Relaxed surfaces of TlOCl (R-3m)

Miller indices refer to the conventional cell with roughly a = 3.8 Å, c = 27.7 Å. A slab's termination, or an adsorbate's site, needn't be the most stable one. Unless it was free, the lattice is the bulk crystal's, which may come from another functional.

A (0001) slab (4 Cl, 4 O and 4 Tl atoms), relaxed in r2SCAN+rVV10:
12
Lattice="3.7021 0 0 -1.851 3.2061 0 0 0 30.4858" pbc="T T F"
Cl 0 0 7.2
Tl 0 2.137 8.959
O 1.851 1.069 9.583
O 0 2.137 11.396
Tl 1.851 1.069 12.021
Cl 0 0 13.78
Cl 0 2.137 16.706
Tl 1.851 1.069 18.465
O 0 0 19.089
O 1.851 1.069 20.902
Tl 0 0 21.527
Cl 0 2.137 23.286

A (0001) slab (6 Cl, 6 O and 6 Tl atoms), relaxed in r2SCAN+rVV10 with the first 6 atoms held:
18
Lattice="3.7021 0 0 -1.851 3.2061 0 0 0 39.9916" pbc="T T F"
Cl 0 2.137 16.706
Tl 1.851 1.069 18.465
O 0 0 19.089
O 1.851 1.069 20.902
Tl 0 0 21.527
Cl 0 2.137 23.286
Cl 0 0 7.2
Tl 0 2.137 8.959
O 1.851 1.069 9.583
O 0 2.137 11.396
Tl 1.851 1.069 12.021
Cl 0 0 13.78
Cl 1.851 1.069 26.212
Tl 0 0 27.971
O 0 2.137 28.595
O 0 0 30.408
Tl 0 2.137 31.033
Cl 1.851 1.069 32.792
